Relaxed surfaces of Bi4Cu4S5O4 (I4/mmm)

Miller indices refer to the conventional cell with roughly a = 3.8 Å, c = 39.3 Å. A slab's termination, or an adsorbate's site, needn't be the most stable one. Unless it was free, the lattice is the bulk crystal's, which may come from another functional.

A (001) slab with Bi4Cu2S3O4 beyond the crystal's formula (Bi24Cu22O24S28), relaxed in r2SCAN+rVV10:
98
Lattice="3.8037 0 0 0 7.6075 0 0 0 71.2364" pbc="T T F"
S 0 7.587 7.066
Cu 1.902 7.593 8.154
Cu 0 1.403 8.875
Cu 0 6.168 8.875
S 1.902 1.929 10.001
S 1.902 5.641 10.003
Bi 0 3.784 11.564
Bi 0 7.587 11.648
O 0 1.898 12.913
O 1.902 3.785 12.908
O 0 5.672 12.912
O 1.902 7.59 12.947
Bi 1.902 1.903 14.177
Bi 1.902 5.658 14.177
S 0 3.798 15.94
S 0 7.601 15.984
Bi 1.902 1.892 17.61
Bi 1.902 5.714 17.611
O 0 1.899 18.922
O 1.902 3.802 18.921
O 0 5.706 18.922
O 1.902 7.606 18.924
Bi 0 3.803 20.179
Bi 0 7.606 20.188
S 1.902 1.899 21.87
S 1.902 5.706 21.87
Cu 0 1.9 23.371
Cu 1.902 3.803 23.369
Cu 0 5.705 23.371
Cu 1.902 7.606 23.372
S 0 3.803 24.625
S 0 7.607 24.628
S 1.902 1.901 26.922
S 1.902 5.704 26.922
Cu 0 1.9 28.171
Cu 1.902 3.803 28.17
Cu 0 5.706 28.171
Cu 1.902 7.606 28.172
S 0 3.803 29.702
S 0 7.607 29.703
Bi 1.902 1.901 31.332
Bi 1.902 5.705 31.332
O 0 1.901 32.619
O 1.902 3.803 32.619
O 0 5.705 32.619
O 1.902 7.607 32.619
Bi 0 3.803 33.903
Bi 0 7.606 33.903
S 1.902 1.902 35.618
S 1.902 5.706 35.618
Bi 0 0.001 37.333
Bi 0 3.805 37.333
O 1.902 0.001 38.617
O 0 1.903 38.617
O 1.902 3.805 38.617
O 0 5.707 38.617
Bi 1.902 1.903 39.905
Bi 1.902 5.707 39.905
S 0 0.001 41.534
S 0 3.805 41.533
Cu 1.902 0.001 43.066
Cu 0 1.904 43.065
Cu 1.902 3.805 43.065
Cu 0 5.705 43.065
S 1.902 1.903 44.315
S 1.902 5.707 44.315
S 0 0.001 46.611
S 0 3.805 46.608
Cu 1.902 0.001 47.868
Cu 0 1.903 47.866
Cu 1.902 3.805 47.864
Cu 0 5.706 47.866
S 1.902 1.904 49.367
S 1.902 5.705 49.367
Bi 0 3.805 51.048
Bi 0 0.001 51.058
O 1.902 0.001 52.316
O 0 1.905 52.314
O 1.902 3.805 52.312
O 0 5.705 52.314
Bi 1.902 1.911 53.626
Bi 1.902 5.697 53.626
S 0 0.006 55.297
S 0 3.81 55.252
Bi 1.902 1.901 57.06
Bi 1.902 5.753 57.059
O 1.902 0.018 58.328
O 0 1.906 58.324
O 1.902 3.822 58.29
O 0 5.739 58.324
Bi 0 3.824 59.588
Bi 0 0.019 59.672
S 1.902 1.875 61.235
S 1.902 5.77 61.233
Cu 0 2.401 62.361
Cu 0 5.243 62.361
Cu 1.902 3.818 63.083
S 0 3.824 64.17

A (001) slab with Cu4S2 beyond the crystal's formula (Bi8Cu12O8S12), relaxed in r2SCAN+rVV10:
40
Lattice="3.8037 0 0 0 7.6075 0 0 0 38.9564" pbc="T T F"
S 0 7.36 8.097
Cu 1.902 6.758 8.904
Cu 0 1.152 9.765
S 1.902 2.068 10.631
S 1.902 5.73 10.844
Cu 1.902 0.146 11.944
Cu 1.902 3.79 12.124
Cu 0 5.8 12.092
Cu 0 1.934 12.21
S 0 3.885 13.527
S 0 0.081 13.607
Bi 1.902 1.953 15.193
Bi 1.902 5.8 15.192
O 1.902 0.072 16.489
O 0 1.967 16.485
O 1.902 3.886 16.47
O 0 5.783 16.47
Bi 0 3.905 17.749
Bi 0 0.1 17.78
S 1.902 1.902 19.478
S 1.902 5.706 19.478
Bi 0 3.704 21.176
Bi 0 7.506 21.207
O 0 1.836 22.471
O 1.902 3.732 22.467
O 0 5.628 22.486
O 1.902 7.526 22.486
Bi 1.902 1.85 23.763
Bi 1.902 5.611 23.764
S 0 3.723 25.349
S 0 7.526 25.429
Cu 0 1.87 26.746
Cu 1.902 0.014 26.832
Cu 0 5.611 26.864
Cu 1.902 3.658 27.012
S 1.902 5.682 28.112
S 1.902 1.735 28.325
Cu 0 2.651 29.192
Cu 1.902 4.653 30.053
S 0 4.051 30.859
